Relaxed point defects in RbMgCl3 (Pm-3m)

Each is one defect in a periodic cell, named by the atoms that it adds and removes. Nearby atoms may have rearranged, and its site needn't be the most stable one. Unless it was free, the lattice is the bulk crystal's, which may come from another functional.

One Cl vacancy (Cl29Mg10Rb10, atomic moments summing to 0.2 μB), relaxed in r2SCAN+rVV10:
49
Lattice="-4.9719 0 -9.9439 4.9719 -9.9439 0 -9.9439 0 4.9719" pbc="T T T"
Mg -2.327 -7.461 -7.456
Cl -2.36 -4.975 -7.458
Cl -4.956 -2.593 -7.458
Mg -7.438 -2.499 -7.462
Cl -7.345 -0.008 -7.457
Cl -4.9 -7.452 -7.449
Rb -4.964 -9.92 -4.979
Cl -7.53 -7.46 -4.989
Cl -2.407 -7.458 -4.961
Rb -4.973 -4.998 -4.971
Rb -9.937 -4.947 -5.006
Cl -12.423 -2.482 -4.979
Cl -7.455 -2.486 -4.975
Cl -2.486 -2.491 -4.97
Rb -4.971 -0.026 -4.944
Cl -7.576 -9.942 -2.491
Cl -2.459 -9.932 -2.481
Mg -7.609 -7.457 -2.495
Cl -5.036 -7.466 -2.501
Mg -2.502 -7.457 -2.479
Cl -7.563 -4.966 -2.495
Cl -2.495 -4.979 -2.483
Mg -12.426 -2.487 -2.489
Mg -7.471 -2.475 -2.488
Cl -4.984 -2.525 -2.482
Mg -2.49 -2.495 -2.486
Cl -9.953 -2.381 -2.492
Cl -2.502 -0.01 -2.487
Cl 0.01 -7.44 -2.411
Rb -4.992 -9.931 -0.014
Rb 0.028 -9.935 0.01
Cl -7.558 -7.458 -0.007
Cl -2.482 -7.457 -0.003
Cl 2.594 -7.459 0
Rb -4.992 -4.983 -0.016
Rb 0.028 -4.986 0.008
Rb -9.941 -4.948 0.027
Cl -7.457 -2.478 -0.003
Cl -2.48 -2.495 -0.003
Cl -4.975 -7.478 2.404
Cl -2.47 -9.938 2.476
Mg -7.454 -7.459 2.482
Mg -2.463 -7.461 2.473
Cl -7.434 -4.964 2.481
Cl -2.505 -4.986 2.477
Cl -9.94 -2.487 2.484
Mg -7.447 -2.479 2.48
Cl -4.952 -2.448 2.476
Rb -9.938 -0.026 4.938

One Cl vacancy (Cl59Mg20Rb20, charge +1), relaxed in r2SCAN+rVV10:
99
Lattice="4.9719 9.9439 9.9439 9.9439 -4.9719 9.9439 4.9719 9.9439 -9.9439" pbc="T T T"
Cl 7.278 12.431 -5.061
Cl 7.476 7.464 -4.969
Rb 4.979 9.84 -4.872
Cl 9.91 12.435 -2.572
Cl 7.438 4.973 -2.495
Cl 4.961 7.442 -2.467
Mg 7.457 7.456 -2.477
Cl 7.457 9.948 -2.506
Mg 7.438 12.431 -2.488
Cl 9.956 7.458 -2.405
Rb 4.965 4.997 -0.022
Rb 9.933 4.968 -0.02
Cl 7.433 7.469 0.005
Rb 9.921 9.966 -0.022
Cl 7.476 12.426 -0.002
Cl 12.394 12.425 -0.013
Rb 9.939 14.9 -0.009
Cl 2.205 2.482 0.082
Cl 12.616 7.461 0.072
Cl 5.037 2.488 2.427
Cl 2.301 0.07 2.478
Mg 2.701 2.485 2.467
Mg 7.542 2.496 2.473
Mg 12.464 2.481 2.482
Cl 10.001 2.565 2.492
Cl 7.452 4.977 2.475
Cl 12.632 5.053 2.483
Cl 4.898 7.388 2.475
Mg 7.357 7.455 2.483
Cl 9.86 7.465 2.498
Mg 12.196 7.462 2.483
Cl 7.406 9.929 2.484
Cl 12.612 9.872 2.479
Cl 9.957 12.346 2.477
Mg 7.45 12.42 2.483
Mg 12.42 12.432 2.481
Cl 7.463 14.904 2.48
Cl 12.416 14.913 2.486
Cl 9.95 17.362 2.481
Mg 12.416 17.396 2.481
Rb 9.938 -0.004 4.947
Cl 7.446 2.481 4.947
Cl 12.639 7.464 4.885
Rb 4.972 -0.012 4.974
Cl 12.436 2.486 4.964
Rb 4.966 4.984 4.972
Rb 9.934 4.965 4.98
Cl 7.419 7.466 4.958
Rb 9.914 9.963 4.992
Cl 7.484 12.428 4.973
Cl 12.373 12.42 4.98
Rb 9.929 14.898 4.975
Rb 14.892 14.929 4.971
Rb 14.898 10.05 5.071
Mg 7.454 -2.483 7.447
Cl 9.92 -2.49 7.38
Mg 7.436 2.493 7.434
Cl 9.927 2.509 7.425
Cl 12.426 4.98 7.438
Cl 4.958 7.443 7.433
Mg 7.452 7.453 7.436
Cl 9.961 7.456 7.361
Mg 12.441 7.458 7.449
Cl 12.409 9.94 7.443
Cl 17.392 9.939 7.446
Cl 7.436 0.001 7.456
Cl 12.404 -0.006 7.463
Mg 12.415 2.487 7.451
Cl 7.445 4.973 7.454
Cl 14.913 7.461 7.5
Cl 7.448 9.944 7.469
Mg 7.417 12.428 7.459
Mg 12.406 12.435 7.47
Cl 14.905 12.446 7.459
Mg 17.389 12.432 7.451
Cl 17.381 14.924 7.457
Cl 9.898 12.433 7.574
Rb 9.91 0.114 9.831
Rb 4.957 9.83 9.83
Cl 12.398 2.487 9.94
Rb 9.926 4.987 9.934
Cl 7.473 7.461 9.929
Cl 12.401 7.459 9.934
Rb 9.952 9.909 9.911
Rb 14.925 9.938 9.949
Cl 12.478 12.425 9.943
Cl 17.399 12.436 9.944
Rb 14.9 4.98 9.952
Cl 12.224 -0.072 12.418
Cl 9.914 2.525 12.436
Mg 12.377 2.492 12.422
Cl 12.399 4.983 12.422
Cl 9.909 7.536 12.412
Mg 12.419 7.467 12.421
Cl 14.906 7.456 12.432
Cl 12.463 9.962 12.414
Cl 12.41 2.484 14.903
Rb 14.888 4.973 14.894
Cl 12.372 7.463 14.903

One Cl vacancy (Cl59Mg20Rb20, charge -1), relaxed in r2SCAN+rVV10:
99
Lattice="4.9719 9.9439 9.9439 9.9439 -4.9719 9.9439 4.9719 9.9439 -9.9439" pbc="T T T"
Cl 7.467 7.445 -4.958
Cl 7.367 12.422 -4.978
Rb 4.98 9.869 -4.901
Cl 7.45 4.969 -2.479
Cl 4.964 7.437 -2.485
Mg 7.461 7.451 -2.468
Cl 7.462 9.931 -2.48
Mg 7.444 12.417 -2.51
Cl 9.93 12.423 -2.522
Cl 9.948 7.455 -2.447
Cl 2.386 2.483 0.005
Cl 7.414 7.455 -0.008
Cl 12.517 7.46 0.008
Rb 4.971 9.932 0.017
Cl 7.494 12.421 0.004
Cl 12.414 12.426 -0.009
Rb 9.938 14.886 -0.004
Rb 4.93 4.899 0.074
Rb 9.989 5.053 0.095
Rb 9.982 9.861 0.078
Cl 2.377 -0.01 2.481
Mg 1.513 2.481 2.478
Cl 5.026 2.459 2.469
Mg 7.407 2.492 2.479
Cl 9.947 2.524 2.49
Mg 12.438 2.514 2.491
Cl 7.445 4.971 2.484
Cl 12.532 4.976 2.49
Cl 4.959 7.425 2.479
Mg 7.495 7.449 2.492
Cl 9.874 7.469 2.498
Mg 13.409 7.458 2.496
Cl 12.521 9.936 2.492
Cl 7.398 9.953 2.496
Mg 7.455 12.418 2.492
Cl 9.953 12.393 2.496
Mg 12.446 12.394 2.491
Cl 12.433 14.904 2.496
Cl 9.938 17.31 2.494
Mg 12.404 17.418 2.489
Rb 4.925 0.072 4.889
Rb 4.919 4.89 4.881
Rb 9.982 5.04 4.894
Rb 9.975 9.87 4.919
Rb 9.934 0.008 4.955
Cl 7.49 2.488 4.979
Cl 12.429 2.477 4.978
Cl 7.385 7.448 4.992
Cl 12.521 7.456 4.972
Rb 14.915 10.007 5.043
Cl 7.485 12.421 4.98
Cl 12.416 12.429 4.992
Rb 9.94 14.887 4.986
Rb 14.911 14.933 4.985
Cl 9.935 -2.485 7.371
Cl 7.451 0.008 7.445
Mg 7.447 2.487 7.442
Cl 9.944 7.455 7.425
Mg 12.442 7.46 7.435
Mg 7.462 -2.48 7.486
Cl 12.417 0 7.454
Cl 9.943 2.503 7.455
Mg 12.425 2.485 7.456
Cl 7.446 4.966 7.454
Cl 12.434 4.968 7.459
Cl 4.954 7.438 7.475
Mg 7.444 7.445 7.45
Cl 14.915 7.454 7.549
Cl 7.449 9.929 7.461
Cl 12.425 9.947 7.47
Cl 17.393 9.939 7.463
Mg 7.437 12.418 7.486
Cl 9.93 12.422 7.501
Mg 12.427 12.432 7.476
Cl 14.923 12.442 7.453
Mg 17.397 12.425 7.462
Cl 17.397 14.911 7.459
Rb 9.933 0.066 9.874
Cl 12.421 2.491 9.937
Rb 9.936 4.988 9.937
Cl 7.455 7.435 9.935
Cl 12.399 7.453 9.942
Rb 4.966 9.867 9.875
Cl 12.493 12.434 9.931
Cl 17.395 12.416 9.947
Rb 14.916 9.948 9.96
Rb 9.901 10.007 10.007
Cl 12.339 -0.012 12.424
Mg 12.415 2.451 12.43
Cl 9.943 2.552 12.434
Cl 12.43 4.97 12.434
Cl 14.908 7.45 12.434
Cl 9.923 7.492 12.427
Mg 12.419 7.46 12.431
Cl 12.483 9.929 12.425
Cl 17.372 9.934 12.439
Cl 12.426 2.488 14.921
Rb 14.904 4.959 14.907
Cl 12.384 7.461 14.918
